Relaxed structures from a DFT study of one Fe atom on free-standing monolayer h-BN with a four-atom hole (one B and its three neighbours)

They can include metastable forms and reference structures, such as a clean host or a free molecule. Learned potentials proposed many of the starting structures, and made any amorphous part.

A slab (B35FeN33), relaxed in r2SCAN+rVV10:
69
Lattice="14.9964 0 0 -7.4982 12.9873 0 0 0 14" pbc="T T F"
B 4.947 0.013 0.022
B 7.491 0.003 0.022
N 12.713 1.316 0.022
N 7.509 1.446 0.022
N 10.071 1.423 0.022
N 2.389 1.463 0.021
N 4.957 1.456 0.022
B -1.029 2.125 0.021
B 8.786 2.15 0.022
B 11.37 2.092 0.022
B 1.102 2.176 0.02
B 3.685 2.171 0.021
B 6.234 2.163 0.022
N -1.21 3.57 0.021
N 1.224 3.615 0.019
N 3.728 3.613 0.019
N 6.247 3.607 0.021
N 8.77 3.593 0.022
N 11.299 3.551 0.022
B -2.47 4.299 0.021
B 2.482 4.332 0.018
B 4.99 4.329 0.02
B 7.506 4.323 0.021
B 10.028 4.301 0.022
B -0.002 4.356 0.019
N -2.503 5.757 0.021
N -0.015 5.789 0.018
N 2.484 5.779 0.017
N 4.99 5.775 0.019
N 7.496 5.772 0.021
N 9.999 5.759 0.022
B -1.269 6.506 0.019
B 1.236 6.506 0.017
B 3.737 6.499 0.018
B 6.242 6.499 0.02
B 8.741 6.505 0.022
B 11.239 6.496 0.021
N 1.228 7.947 0.017
N 3.734 7.944 0.017
N 6.231 7.95 0.019
N -3.781 7.95 0.021
N -1.279 7.951 0.019
N 8.714 7.964 0.022
B -2.534 8.678 0.021
B -0.027 8.672 0.019
B 2.48 8.66 0.017
B 4.986 8.669 0.018
B 7.459 8.709 0.021
B 9.958 8.696 0.022
N -5.062 10.146 0.022
N -2.542 10.124 0.021
N -0.028 10.117 0.019
N 2.475 10.103 0.018
N 4.978 10.117 0.019
N 7.424 10.185 0.021
B -1.286 10.84 0.021
B 1.228 10.83 0.019
B 3.723 10.808 0.019
B -6.305 10.932 0.022
B -3.803 10.852 0.022
B 6.163 10.942 0.02
N 3.8 12.247 0.021
N -3.819 12.295 0.022
N -1.278 12.284 0.022
N 1.26 12.273 0.021
Fe -7.082 12.756 0.022
B 5.142 12.812 0.021
B -5.119 12.979 0.022
B 2.538 12.974 0.021

A slab (B35FeN33), relaxed in r2SCAN+rVV10:
69
Lattice="14.9964 0 0 -7.4982 12.9873 0 0 0 14" pbc="T T F"
B 7.504 0.006 7
B 10.062 0.011 7
N 2.282 1.346 6.999
N 4.922 1.432 6.999
N 7.49 1.448 6.999
N 12.636 1.446 6.999
N 10.05 1.453 7
B 1.021 2.143 6.999
B 3.624 2.106 6.999
B -1.082 2.178 6.999
B 6.21 2.152 6.999
B 8.768 2.161 6.999
B 11.328 2.16 7
N -1.225 3.618 7
N 1.206 3.585 6.998
N 3.695 3.562 6.998
N 6.226 3.595 6.998
N 8.752 3.606 6.999
N 11.273 3.606 7
B -2.484 4.333 7
B 2.466 4.308 6.998
B 4.966 4.304 6.998
B 7.49 4.322 6.999
B 10.009 4.326 7
B -0.004 4.366 6.999
N -2.492 5.782 7.001
N 0.005 5.798 7
N 2.492 5.763 6.998
N 4.99 5.76 6.998
N 7.496 5.77 6.999
N 10.002 5.775 7.001
B -3.746 6.503 7.001
B -1.247 6.514 7.001
B 1.258 6.512 6.999
B 3.747 6.493 6.998
B 6.248 6.501 6.998
B 8.748 6.5 7
N 3.763 7.943 6.998
N -3.747 7.951 7.002
N -1.242 7.956 7.002
N 1.264 7.956 7
N 6.267 7.957 6.999
N 8.753 7.952 7.001
B -5 8.677 7.002
B -2.495 8.67 7.002
B 0.012 8.679 7.001
B 2.519 8.679 6.999
B 5.017 8.677 6.998
B 7.52 8.704 7
N -4.997 10.128 7.002
N -2.492 10.113 7.002
N 0.014 10.123 7.001
N 2.526 10.125 6.999
N 5.027 10.122 6.999
N 7.542 10.178 7
B -3.742 10.821 7.002
B -1.242 10.838 7.001
B 1.273 10.844 7
B 3.785 10.85 6.999
B -6.188 10.946 7.001
B 6.252 10.888 6.999
N -3.818 12.261 7.001
N -1.267 12.281 7.001
N 1.281 12.288 7
N 3.84 12.294 6.999
Fe 7.243 12.531 7
B -5.157 12.847 7
B -2.549 12.982 7
B 5.169 12.96 6.999
